Relaxed structures from a DFT study of ZnO (P63mc); wurtzite structure, in shear on (10-11) along [-12-10]

They can include metastable forms, forms that only their symmetry keeps from distorting, and reference structures, such as a clean host or a free molecule. Many lattices were held, and may come from another functional.

The crystal (2 O and 2 Zn atoms), relaxed in r2SCAN with its shear strain held at 1.4% and its other strains free:
4
Lattice="-1.5857 -1.3297 2.4712 3.2395 0 0 0.0367 4.5944 2.4712" pbc="T T T"
O 1.655 1.296 1.758
Zn 0.036 1.404 2.88
Zn 1.669 4.145 3.291
O 0.049 3.149 3.818

The crystal (2 O and 2 Zn atoms), relaxed in r2SCAN with its shear strain held at 3.5% and its other strains free:
4
Lattice="-1.5326 -1.3328 2.4716 3.2361 0 0 0.0899 4.5929 2.4716" pbc="T T T"
O 1.704 1.295 1.757
Zn 0.086 1.401 2.881
Zn 1.742 4.142 3.292
O 0.123 3.145 3.821

The crystal (2 O and 2 Zn atoms), relaxed in r2SCAN with its shear strain held at 7% and its other strains free:
4
Lattice="-1.4419 -1.3427 2.4722 3.225 0 0 0.1812 4.5902 2.4722" pbc="T T T"
O 1.787 1.295 1.748
Zn 0.174 1.393 2.882
Zn 1.859 4.136 3.294
O 0.245 3.132 3.829

The crystal (2 O and 2 Zn atoms), relaxed in r2SCAN with its shear strain held at 10.5% and its other strains free:
4
Lattice="-1.347 -1.3585 2.4737 3.2059 0 0 0.2716 4.5846 2.4737" pbc="T T T"
O 1.863 1.293 1.736
Zn 0.26 1.379 2.887
Zn 1.974 4.126 3.295
O 0.368 3.112 3.842

The crystal (2 O and 2 Zn atoms), relaxed in r2SCAN with its shear strain held at 14% and its other strains free:
4
Lattice="-1.2481 -1.3784 2.4762 3.1797 0 0 0.3605 4.5774 2.4762" pbc="T T T"
O 1.938 1.289 1.725
Zn 0.348 1.358 2.899
Zn 2.082 4.116 3.292
O 0.488 3.086 3.856

The crystal (2 O and 2 Zn atoms), relaxed in r2SCAN with its shear strain held at 17.5% and its other strains free:
4
Lattice="-1.1456 -1.401 2.477 3.1492 0 0 0.4444 4.5687 2.477" pbc="T T T"
O 2.012 1.286 1.705
Zn 0.439 1.336 2.906
Zn 2.179 4.103 3.292
O 0.601 3.056 3.874

The crystal (2 O and 2 Zn atoms), relaxed in r2SCAN with its shear strain held at 21% and its other strains free:
4
Lattice="-1.0375 -1.422 2.479 3.1156 0 0 0.5143 4.5555 2.479" pbc="T T T"
O 2.074 1.283 1.687
Zn 0.519 1.311 2.916
Zn 2.271 4.087 3.288
O 0.708 3.022 3.895

The crystal (2 O and 2 Zn atoms), relaxed in r2SCAN with its shear strain held at 24.5% and its other strains free:
4
Lattice="-0.9201 -1.4421 2.4823 3.0762 0 0 0.562 4.5394 2.4823" pbc="T T T"
O 2.128 1.28 1.668
Zn 0.595 1.283 2.93
Zn 2.341 4.069 3.283
O 0.796 2.985 3.92

The crystal (2 O and 2 Zn atoms), relaxed in r2SCAN with its shear strain held at 28% and its other strains free:
4
Lattice="-0.7788 -1.4556 2.4896 3.0323 0 0 0.5347 4.51 2.4896" pbc="T T T"
O 2.158 1.282 1.653
Zn 0.647 1.247 2.95
Zn 2.35 4.039 3.274
O 0.824 2.941 3.959

The crystal (2 O and 2 Zn atoms), relaxed in r2SCAN with its shear strain held at 31.5% and its other strains free:
4
Lattice="-0.5822 -1.4606 2.5006 2.9763 0 0 0.3376 4.439 2.5006" pbc="T T T"
O 2.134 1.289 1.643
Zn 0.633 1.174 2.986
Zn 2.234 3.973 3.239
O 0.716 2.867 4.019

The crystal (2 O and 2 Zn atoms), relaxed in r2SCAN with its shear strain held at 29.75% and its other strains free:
4
Lattice="-0.6932 -1.4599 2.4944 3.0067 0 0 0.476 4.4863 2.4944" pbc="T T T"
O 2.161 1.283 1.651
Zn 0.659 1.218 2.968
Zn 2.319 4.02 3.258
O 0.8 2.915 3.981

The crystal (2 O and 2 Zn atoms), relaxed in r2SCAN with its shear strain held at 28.88% and its other strains free:
4
Lattice="-0.7375 -1.4592 2.4916 3.0192 0 0 0.5115 4.4991 2.4916" pbc="T T T"
O 2.161 1.281 1.652
Zn 0.655 1.232 2.96
Zn 2.339 4.031 3.265
O 0.817 2.928 3.968

The crystal (2 O and 2 Zn atoms), relaxed in r2SCAN with its shear strain held at 26.38% and its other strains free:
4
Lattice="-0.8471 -1.451 2.4852 3.0538 0 0 0.5552 4.5237 2.4852" pbc="T T T"
O 2.148 1.281 1.658
Zn 0.626 1.264 2.937
Zn 2.352 4.051 3.279
O 0.817 2.96 3.941

The crystal (2 O and 2 Zn atoms), relaxed in PBEsol with its shear strain held at 1.4% and its other strains free:
4
Lattice="-1.5815 -1.3232 2.4661 3.2307 0 0 0.037 4.5974 2.4661" pbc="T T T"
O 1.651 1.297 1.754
Zn 0.035 1.412 2.875
Zn 1.665 4.152 3.286
O 0.049 3.154 3.809

The crystal (2 O and 2 Zn atoms), relaxed in PBEsol with its shear strain held at 3.5% and its other strains free:
4
Lattice="-1.5293 -1.326 2.4664 3.2277 0 0 0.0924 4.5971 2.4664" pbc="T T T"
O 1.702 1.297 1.752
Zn 0.088 1.41 2.876
Zn 1.738 4.151 3.286
O 0.123 3.151 3.812

The crystal (2 O and 2 Zn atoms), relaxed in PBEsol with its shear strain held at 7% and its other strains free:
4
Lattice="-1.4391 -1.3351 2.4668 3.2164 0 0 0.1851 4.5945 2.4668" pbc="T T T"
O 1.783 1.295 1.744
Zn 0.175 1.402 2.878
Zn 1.858 4.146 3.287
O 0.248 3.139 3.818

The crystal (2 O and 2 Zn atoms), relaxed in PBEsol with its shear strain held at 10.5% and its other strains free:
4
Lattice="-1.3455 -1.3496 2.4675 3.1985 0 0 0.2771 4.5907 2.4675" pbc="T T T"
O 1.862 1.294 1.732
Zn 0.263 1.39 2.882
Zn 1.973 4.138 3.287
O 0.371 3.121 3.829

The crystal (2 O and 2 Zn atoms), relaxed in PBEsol with its shear strain held at 14% and its other strains free:
4
Lattice="-1.2488 -1.3684 2.4684 3.1748 0 0 0.3684 4.5853 2.4684" pbc="T T T"
O 1.94 1.292 1.716
Zn 0.353 1.373 2.888
Zn 2.082 4.128 3.288
O 0.491 3.097 3.844

The crystal (2 O and 2 Zn atoms), relaxed in PBEsol with its shear strain held at 17.5% and its other strains free:
4
Lattice="-1.1472 -1.3893 2.4686 3.1439 0 0 0.4553 4.5764 2.4686" pbc="T T T"
O 2.013 1.289 1.696
Zn 0.442 1.353 2.893
Zn 2.184 4.115 3.286
O 0.608 3.067 3.86

The crystal (2 O and 2 Zn atoms), relaxed in PBEsol with its shear strain held at 21% and its other strains free:
4
Lattice="-1.0412 -1.4113 2.4702 3.1099 0 0 0.532 4.567 2.4702" pbc="T T T"
Zn 1.745 -0.464 0.815
O 2.08 1.286 1.675
Zn 0.528 1.331 2.902
O 0.717 3.035 3.881

The crystal (2 O and 2 Zn atoms), relaxed in PBEsol with its shear strain held at 24.5% and its other strains free:
4
Lattice="-0.9273 -1.4318 2.4727 3.0706 0 0 0.5909 4.5539 2.4727" pbc="T T T"
Zn 1.764 -0.466 0.807
O 2.138 1.284 1.655
Zn 0.608 1.306 2.915
O 0.814 3 3.905

The crystal (2 O and 2 Zn atoms), relaxed in PBEsol with its shear strain held at 31.5% and its other strains free:
4
Lattice="-0.6068 -1.4473 2.4909 2.9717 0 0 0.4214 4.4829 2.4909" pbc="T T T"
O 2.157 1.295 1.632
Zn 0.666 1.221 2.973
Zn 2.288 4.027 3.243
O 0.779 2.908 3.994

The crystal (2 O and 2 Zn atoms), relaxed in PBEsol with its shear strain held at 29.75% and its other strains free:
4
Lattice="-0.712 -1.4494 2.4835 3.0019 0 0 0.5412 4.5141 2.4835" pbc="T T T"
O 2.177 1.288 1.635
Zn 0.68 1.253 2.951
Zn 2.364 4.053 3.26
O 0.85 2.94 3.961

The crystal (2 O and 2 Zn atoms), relaxed in PBEsol with its shear strain held at 28.88% and its other strains free:
4
Lattice="-0.7538 -1.4476 2.4811 3.0144 0 0 0.569 4.5239 2.4811" pbc="T T T"
O 2.176 1.286 1.638
Zn 0.675 1.264 2.943
Zn 2.377 4.062 3.265
O 0.86 2.952 3.949

The crystal (2 O and 2 Zn atoms), relaxed in PBEsol with its shear strain held at 26.91% and its other strains free:
4
Lattice="-0.8364 -1.4423 2.4767 3.0407 0 0 0.5929 4.5391 2.4767" pbc="T T T"
O 2.164 1.284 1.645
Zn 0.649 1.284 2.929
Zn 2.378 4.074 3.273
O 0.849 2.974 3.927

The crystal (2 O and 2 Zn atoms), relaxed in PBEsol with its shear strain held at 28% and its other strains free:
4
Lattice="-0.7919 -1.4461 2.479 3.0266 0 0 0.583 4.5304 2.479" pbc="T T T"
O 2.172 1.285 1.641
Zn 0.665 1.273 2.936
Zn 2.38 4.067 3.269
O 0.857 2.961 3.939

The crystal (2 O and 2 Zn atoms), relaxed in RPBE with its shear strain held at 1.4% and its other strains free:
4
Lattice="-1.625 -1.3603 2.5333 3.3192 0 0 0.0383 4.7192 2.5333" pbc="T T T"
O 1.696 1.331 1.802
Zn 0.038 1.447 2.953
Zn 1.71 4.26 3.375
O 0.05 3.237 3.914

The crystal (2 O and 2 Zn atoms), relaxed in RPBE with its shear strain held at 3.5% and its other strains free:
4
Lattice="-1.5716 -1.3624 2.5335 3.3165 0 0 0.0957 4.7189 2.5335" pbc="T T T"
O 1.747 1.331 1.8
Zn 0.093 1.446 2.953
Zn 1.786 4.26 3.375
O 0.128 3.235 3.915

The crystal (2 O and 2 Zn atoms), relaxed in RPBE with its shear strain held at 7% and its other strains free:
4
Lattice="-1.4793 -1.3712 2.5343 3.3056 0 0 0.1906 4.7165 2.5343" pbc="T T T"
O 1.831 1.33 1.794
Zn 0.185 1.438 2.956
Zn 1.907 4.255 3.376
O 0.255 3.224 3.922

The crystal (2 O and 2 Zn atoms), relaxed in RPBE with its shear strain held at 10.5% and its other strains free:
4
Lattice="-1.3835 -1.3847 2.5354 3.288 0 0 0.2852 4.7132 2.5354" pbc="T T T"
O 1.911 1.328 1.783
Zn 0.278 1.427 2.961
Zn 2.025 4.249 3.377
O 0.381 3.207 3.933

The crystal (2 O and 2 Zn atoms), relaxed in RPBE with its shear strain held at 14% and its other strains free:
4
Lattice="-1.2851 -1.4029 2.5368 3.2648 0 0 0.3801 4.7093 2.5368" pbc="T T T"
O 1.988 1.325 1.768
Zn 0.372 1.413 2.967
Zn 2.139 4.24 3.378
O 0.507 3.185 3.947

The crystal (2 O and 2 Zn atoms), relaxed in RPBE with its shear strain held at 17.5% and its other strains free:
4
Lattice="-1.1823 -1.4226 2.5387 3.2358 0 0 0.47 4.703 2.5387" pbc="T T T"
O 2.062 1.322 1.75
Zn 0.465 1.396 2.974
Zn 2.245 4.23 3.38
O 0.629 3.158 3.965

The crystal (2 O and 2 Zn atoms), relaxed in RPBE with its shear strain held at 21% and its other strains free:
4
Lattice="-1.0737 -1.4437 2.5407 3.2011 0 0 0.5495 4.6938 2.5407" pbc="T T T"
Zn 1.791 -0.475 0.838
O 2.129 1.318 1.73
Zn 0.556 1.376 2.984
O 0.743 3.127 3.985

The crystal (2 O and 2 Zn atoms), relaxed in RPBE with its shear strain held at 24.5% and its other strains free:
4
Lattice="-0.9595 -1.4632 2.5442 3.1637 0 0 0.6145 4.6838 2.5442" pbc="T T T"
Zn 1.809 -0.476 0.832
O 2.189 1.315 1.712
Zn 0.641 1.354 2.998
O 0.847 3.096 4.009

The crystal (2 O and 2 Zn atoms), relaxed in RPBE with its shear strain held at 31.5% and its other strains free:
4
Lattice="-0.6804 -1.487 2.5579 3.0756 0 0 0.5915 4.641 2.5579" pbc="T T T"
O 2.254 1.317 1.683
Zn 0.759 1.297 3.04
Zn 2.47 4.171 3.359
O 0.936 3.021 4.078

The crystal (2 O and 2 Zn atoms), relaxed in RPBE with its shear strain held at 28% and its other strains free:
4
Lattice="-0.8311 -1.4789 2.5495 3.1212 0 0 0.6392 4.667 2.5495" pbc="T T T"
Zn 1.835 -0.475 0.821
O 2.233 1.314 1.695
Zn 0.713 1.328 3.016
O 0.919 3.06 4.038
